Relaxed crystal structures

Ba2IrN2 (I4/mmm), relaxed in r2SCAN:
{"group": "I4/mmm", "cell": {"a": 4.19, "c": 12.852}, "sites": [["Ba", "4e", 0, 0, 0.3592], ["Ir", "2a", 0, 0, 0], ["N", "4e", 0, 0, 0.1426]]}
